Relaxed surfaces of IBa2Gd2W6C3Si6 (P4/mmm)

Miller indices refer to the conventional cell with roughly a = 4.1 Å, c = 22.2 Å. A slab's termination, or an adsorbate's site, needn't be the most stable one. Unless it was free, the lattice is the bulk crystal's, which may come from another functional.

A (101) slab (6 Ba, 9 C, 6 Gd, 3 I, 18 Si and 18 W atoms, net moment 43.8 μB), relaxed in r2SCAN with the first 24 atoms held:
60
Lattice="4.1938 0 0 0 22.3933 0 0 0 28.961" pbc="T T F"
Si 2.097 2.618 12.261
W 0 4.045 12.533
C 0 15.369 12.558
W 2.097 15.599 12.601
Si 2.097 5.559 12.822
Gd 0 18.196 13.096
I 2.097 9.626 13.597
C 0 20.822 13.597
W 2.097 20.822 13.597
Gd 0 1.056 14.098
Si 2.097 13.693 14.373
W 2.097 3.653 14.593
C 0 3.882 14.637
W 0 15.206 14.661
Si 2.097 16.633 14.933
Ba 0 6.704 15.175
Si 2.097 18.957 15.376
W 0 20.43 15.657
Si 2.097 21.902 15.938
Ba 0 11.762 16.139
Si 2.097 1.833 16.381
W 0 3.26 16.653
C 0 14.584 16.677
W 2.097 14.814 16.721
Ba 0 13.563 7.948
C 0 16.452 8.341
W 2.097 16.382 8.635
Gd 0 18.99 9.17
C 0 21.651 9.277
I 2.097 10.253 9.411
W 2.097 21.594 9.569
Gd 0 1.769 10.146
Si 2.097 14.472 10.189
C 0 4.463 10.325
W 2.097 4.427 10.631
W 0 15.989 10.577
Ba 0 7.4 10.877
Si 2.097 17.433 10.853
Si 2.097 19.778 11.252
W 0 21.209 11.592
Si 2.097 0.276 11.798
Ba 0 12.516 11.995
Si 2.097 4.841 16.972
Gd 0 17.403 17.285
I 2.097 8.895 17.724
W 2.097 20.048 17.69
C 0 20.037 17.762
Gd 0 0.279 18.285
W 2.097 2.938 18.64
W 0 14.456 18.628
C 0 3.105 18.75
Si 2.097 15.929 19.045
Ba 0 5.921 19.243
Si 2.097 13.493 19.248
Si 2.097 18.22 19.636
W 0 19.699 19.661
Si 2.097 21.088 20.16
Si 2.097 1.05 20.446
W 0 2.568 20.61
Si 2.097 3.261 21.508

A (112) slab (8 Ba, 12 C, 8 Gd, 4 I, 24 Si and 24 W atoms, net moment 57 μB), relaxed in r2SCAN with the first 30 atoms held:
80
Lattice="5.931 0 0 0 22.7826 0 0 0 27.28" pbc="T T F"
Ba 2.965 7.361 11.538
Si 2.965 19.791 11.818
W 1.483 3.976 12.161
W 4.448 3.976 12.161
I 0 9.847 12.208
C 0 21.239 12.208
W 1.483 15.718 12.256
W 4.448 15.718 12.256
Si 2.965 22.686 12.599
Gd 0 1.038 12.905
Ba 2.965 12.333 12.879
Si 2.965 2.187 13.214
Si 0 13.845 13.286
C 2.965 15.107 13.626
W 1.483 20.853 13.64
W 4.448 20.853 13.64
C 0 3.816 13.654
Si 2.965 5.078 13.994
Si 0 16.735 14.066
Ba 0 6.589 14.401
Gd 2.965 17.885 14.375
Si 0 19.019 14.681
W 1.483 3.204 15.024
W 4.448 3.204 15.024
I 2.965 9.075 15.072
W 1.483 14.946 15.119
W 4.448 14.946 15.119
C 2.965 20.467 15.072
Si 0 21.914 15.462
Ba 0 11.561 15.742
Si 2.971 6.069 7.966
Ba 0.003 7.89 8.143
Si 0.012 18.024 8.402
W 4.718 22.172 8.405
C 2.966 15.351 8.754
Gd 2.988 19.31 8.874
I 2.961 10.164 9.006
Si 0.064 20.243 8.98
C 2.99 21.985 9.169
W 1.461 4.835 9.483
W 4.482 4.835 9.487
W 1.471 16.381 9.535
W 4.465 16.377 9.527
Si 0.111 0.783 9.812
Ba 0.007 13.012 10.006
Gd 3.004 1.754 10.166
Si 0.008 2.985 10.267
Si 2.972 14.387 10.454
C 2.969 4.344 10.686
W 1.498 21.622 10.655
C 5.929 15.79 10.794
W 4.453 21.587 10.829
Si 0.007 6.05 11.073
Si 2.97 17.515 11.18
Gd 0.005 18.684 11.608
Gd 2.971 0.239 15.672
Si 0.005 1.408 16.1
Si 2.973 12.873 16.207
C 2.964 3.133 16.486
W 1.487 20.118 16.451
C 0.004 14.579 16.594
W 4.463 20.083 16.625
Si 0.007 4.536 16.826
Si 2.974 15.937 17.013
Gd 0.038 17.169 17.114
Ba 2.973 5.911 17.274
Si 3.076 18.139 17.468
W 4.437 2.542 17.745
W 1.499 2.545 17.753
W 1.517 14.087 17.793
W 4.427 14.088 17.797
C 0.024 19.72 18.111
I 5.926 8.759 18.274
Si 3.029 21.462 18.3
Gd 0.023 22.395 18.406
C 0 3.571 18.526
Si 2.977 0.898 18.878
W 1.753 19.534 18.875
Ba 2.969 11.033 19.137
Si 0.005 12.853 19.314

A (201) slab (10 Ba, 15 C, 10 Gd, 5 I, 30 Si and 30 W atoms, net moment 73.6 μB), relaxed in r2SCAN with the first 35 atoms held:
100
Lattice="4.1938 0 0 0 44.1936 0 0 0 25.9929" pbc="T T F"
Si 2.097 0.895 11.173
Gd 0 24.162 11.285
Si 2.097 3.25 11.398
W 0 4.697 11.536
W 2.097 26.793 11.536
C 0 27.026 11.558
Si 2.097 6.23 11.682
Ba 0 29.886 11.831
I 2.097 10.352 12.075
Ba 0 35.012 12.319
Si 2.097 14.474 12.468
W 0 16.007 12.614
C 0 37.871 12.592
W 2.097 38.104 12.614
Si 2.097 17.454 12.752
Gd 0 40.736 12.865
Si 2.097 19.808 12.976
W 0 21.301 13.119
C 0 43.398 13.119
W 2.097 43.398 13.119
Si 2.097 22.793 13.261
Gd 0 1.866 13.372
Si 2.097 25.148 13.485
W 2.097 4.498 13.623
C 0 4.73 13.645
W 0 26.594 13.623
Si 2.097 28.128 13.769
Ba 0 7.59 13.918
I 2.097 32.25 14.162
Ba 0 12.716 14.407
Si 2.097 36.372 14.555
C 0 15.576 14.679
W 2.097 15.808 14.701
W 0 37.905 14.701
Si 2.097 39.351 14.839
Si 2.097 15.593 7.747
I 2.097 10.596 8.126
Ba 0 35.632 8.184
C 0 38.572 8.3
W 0 16.344 8.6
Si 2.097 17.87 8.632
W 2.097 38.53 8.608
Si 2.097 20.237 8.702
C 0 43.836 8.732
Si 2.097 27.869 8.886
Gd 0 41.191 8.874
Si 2.097 23.138 8.959
W 2.097 43.807 9.04
W 0 21.668 9.083
C 0 4.907 9.307
Si 2.097 25.469 9.334
Gd 0 2.202 9.361
W 2.097 4.904 9.615
Ba 0 7.941 9.587
W 0 26.977 9.608
Ba 0 13.046 9.948
I 2.097 32.62 10.09
Si 2.097 36.762 10.313
C 0 15.972 10.499
W 0 38.313 10.55
W 2.097 16.144 10.579
Gd 0 18.818 10.722
Si 2.097 39.783 10.714
Si 2.097 42.15 10.876
C 0 21.496 11.001
W 2.097 21.493 11.066
W 0 43.608 11.086
Gd 0 18.428 15.012
Si 2.097 41.722 15.086
C 0 21.103 15.241
W 2.097 21.105 15.174
W 0 43.197 15.153
Si 2.097 0.458 15.366
Si 2.097 2.827 15.528
Gd 0 23.774 15.525
W 0 4.29 15.689
W 2.097 26.42 15.663
C 0 26.551 15.737
Si 2.097 5.833 15.92
Ba 0 29.339 16.028
I 2.097 9.927 16.259
Ba 0 34.881 16.506
W 0 15.606 16.629
W 2.097 37.723 16.646
Si 2.097 17.118 16.914
Gd 0 40.399 16.881
C 0 37.711 16.951
W 0 20.928 17.16
W 2.097 42.998 17.208
Si 2.097 14.713 17.343
Si 2.097 19.455 17.283
Gd 0 1.419 17.366
Si 2.097 22.356 17.549
C 0 42.969 17.514
W 2.097 4.084 17.636
Si 2.097 24.726 17.65
W 0 26.251 17.652
C 0 4.04 17.937
Ba 0 7.016 18.024
Si 2.097 27.044 18.467

A (100) slab (6 Ba, 9 C, 6 Gd, 3 I, 18 Si and 18 W atoms, net moment 43.9 μB), relaxed in r2SCAN with the first 20 atoms held:
60
Lattice="4.1938 0 0 0 21.9971 0 0 0 26.2846" pbc="T T F"
C 0 0 12.094
W 2.097 0 12.094
Gd 0 2.674 12.094
W 2.097 5.318 12.094
C 0 5.551 12.094
Ba 0 8.424 12.094
Ba 0 13.573 12.094
C 0 16.446 12.094
W 2.097 16.68 12.094
Gd 0 19.323 12.094
W 0 0 14.191
Si 2.097 1.499 14.191
Si 2.097 3.865 14.191
W 0 5.318 14.191
Si 2.097 6.858 14.191
I 2.097 10.999 14.191
Si 2.097 15.139 14.191
W 0 16.68 14.191
Si 2.097 18.132 14.191
Si 2.097 20.498 14.191
I 2.097 10.999 6.781
Ba 0 8.143 7.624
Ba 0 13.854 7.624
C 0 0 7.699
C 0 5.241 7.756
C 0 16.756 7.756
W 2.097 0 7.996
Gd 0 2.62 8.104
W 2.097 5.285 8.076
W 2.097 16.713 8.076
Gd 0 19.377 8.104
Si 2.097 6.952 9.91
Si 2.097 15.045 9.91
Si 2.097 1.467 9.991
Si 2.097 3.842 10.049
W 0 5.339 10.019
W 0 16.659 10.019
Si 2.097 18.155 10.049
Si 2.097 20.53 9.991
W 0 0 10.055
W 2.097 5.355 16.219
W 2.097 16.642 16.219
C 0 0 16.33
W 2.097 0 16.258
Gd 0 2.681 16.349
C 0 5.547 16.289
C 0 16.45 16.289
Gd 0 19.317 16.349
Ba 0 8.466 16.539
Ba 0 13.531 16.539
I 2.097 10.999 18.116
W 0 5.335 18.217
W 0 16.662 18.217
W 0 0 18.258
Si 2.097 3.819 18.324
Si 2.097 18.178 18.324
Si 2.097 1.457 18.496
Si 2.097 20.54 18.496
Si 2.097 6.165 18.998
Si 2.097 15.832 18.998

A (201) slab (10 Ba, 15 C, 10 Gd, 5 I, 30 Si and 30 W atoms, net moment 73 μB), relaxed in r2SCAN with the first 41 atoms held:
100
Lattice="4.1938 0 0 0 44.1936 0 0 0 27.6874" pbc="T T F"
I 2.097 32.648 11.831
Ba 0 13.114 12.075
Si 2.097 36.77 12.223
C 0 15.974 12.347
W 2.097 16.206 12.37
W 0 38.303 12.37
Si 2.097 39.749 12.508
Gd 0 18.838 12.621
Si 2.097 42.104 12.732
C 0 21.5 12.874
W 2.097 21.5 12.874
W 0 43.597 12.874
Si 2.097 0.895 13.017
Gd 0 24.162 13.128
Si 2.097 3.25 13.241
W 0 4.697 13.379
W 2.097 26.793 13.379
C 0 27.026 13.401
Si 2.097 6.23 13.525
Ba 0 29.886 13.674
I 2.097 10.352 13.918
Ba 0 35.012 14.162
Si 2.097 14.474 14.311
C 0 37.871 14.435
W 0 16.007 14.457
W 2.097 38.104 14.457
Si 2.097 17.454 14.595
Gd 0 40.736 14.708
Si 2.097 19.808 14.819
W 0 21.301 14.962
C 0 43.398 14.962
W 2.097 43.398 14.962
Si 2.097 22.793 15.104
Gd 0 1.866 15.216
Si 2.097 25.148 15.328
W 2.097 4.498 15.466
C 0 4.73 15.489
W 0 26.594 15.466
Si 2.097 28.128 15.613
Ba 0 7.59 15.761
I 2.097 32.25 16.005
Ba 0 13.706 7.951
C 0 16.643 8.048
W 2.097 16.603 8.347
C 0 21.903 8.496
Gd 0 19.251 8.635
W 2.097 21.877 8.793
C 0 27.136 9.049
Gd 0 24.48 9.133
W 2.097 27.121 9.351
Ba 0 30.02 9.408
I 2.097 10.616 9.629
Ba 0 35.66 9.958
Si 2.097 14.858 10.077
C 0 38.53 10.103
W 0 16.401 10.317
W 2.097 38.483 10.408
Si 2.097 17.861 10.456
Si 2.097 20.231 10.639
C 0 43.818 10.58
Gd 0 41.138 10.705
W 0 21.685 10.842
Si 2.097 23.151 10.915
W 2.097 43.786 10.898
C 0 4.927 11.125
Gd 0 2.228 11.212
Si 2.097 25.508 11.195
W 0 26.972 11.32
W 2.097 4.904 11.436
Ba 0 7.896 11.406
Si 2.097 28.535 11.358
W 0 37.905 16.392
Ba 0 12.567 16.488
C 0 15.554 16.517
W 2.097 15.766 16.47
Si 2.097 39.409 16.663
Gd 0 18.425 16.855
W 0 43.209 16.902
W 2.097 21.105 17.021
Si 2.097 41.738 17.039
C 0 21.099 17.093
Si 2.097 36.981 17.066
Si 2.097 0.428 17.319
Si 2.097 2.784 17.376
W 0 4.306 17.399
Gd 0 23.768 17.374
W 2.097 26.435 17.491
C 0 26.623 17.576
I 2.097 9.936 17.801
Ba 0 29.46 17.784
Si 2.097 5.072 18.255
W 0 15.598 18.456
Si 2.097 17.101 18.704
W 0 20.918 19.012
Si 2.097 19.437 19.106
Si 2.097 14.702 19.159
Si 2.097 22.35 19.39
Si 2.097 24.724 19.457
W 0 26.252 19.479
Si 2.097 27.022 20.315

A (102) slab (6 Ba, 9 C, 6 Gd, 3 I, 18 Si and 18 W atoms, net moment 42.8 μB), relaxed in r2SCAN with the first 24 atoms held:
60
Lattice="4.1938 0 0 0 23.542 0 0 0 27.2208" pbc="T T F"
Gd 0 18.055 11.448
Ba 0 6.377 11.484
Si 2.097 1.37 11.819
Si 2.097 13.398 11.917
W 0 2.727 12.336
C 0 20.554 12.401
W 2.097 20.554 12.401
W 0 14.838 12.466
Si 2.097 4.167 12.885
Si 2.097 16.195 12.983
Ba 0 11.188 13.318
Gd 0 23.052 13.354
Si 2.097 18.406 13.826
W 2.097 1.98 14.296
C 0 13.872 14.342
C 0 2.199 14.379
I 2.097 8.035 14.36
W 2.097 14.091 14.425
W 0 19.806 14.36
Si 2.097 21.207 14.894
Ba 0 4.882 15.402
Gd 0 16.561 15.367
Si 2.097 23.418 15.737
Si 2.097 11.904 15.835
Si 2.097 15.63 7.682
Si 2.097 2.599 7.964
Si 2.097 5.032 8.125
W 0 3.912 8.474
C 0 22.248 8.469
W 0 16.208 8.672
W 2.097 22.035 8.663
Si 2.097 17.655 9.052
Ba 0 12.696 9.469
Gd 0 0.958 9.551
Si 2.097 19.872 9.828
W 2.097 3.484 10.444
C 0 3.673 10.425
I 2.097 9.505 10.424
C 0 15.375 10.425
W 0 21.29 10.415
W 2.097 15.528 10.553
Si 2.097 22.688 11.007
W 0 1.244 16.232
C 0 18.982 16.325
W 2.097 19.052 16.277
W 0 13.385 16.351
Si 2.097 2.664 16.873
Si 2.097 14.827 16.874
Gd 0 21.595 17.233
Ba 0 9.795 17.468
Si 2.097 17.045 18.034
W 2.097 0.524 18.097
W 2.097 12.705 18.171
W 0 18.518 18.218
C 0 0.449 18.372
I 2.097 6.723 18.397
C 0 12.604 18.477
Gd 0 15.118 18.949
Si 2.097 19.685 18.85
Ba 0 3.212 19.223
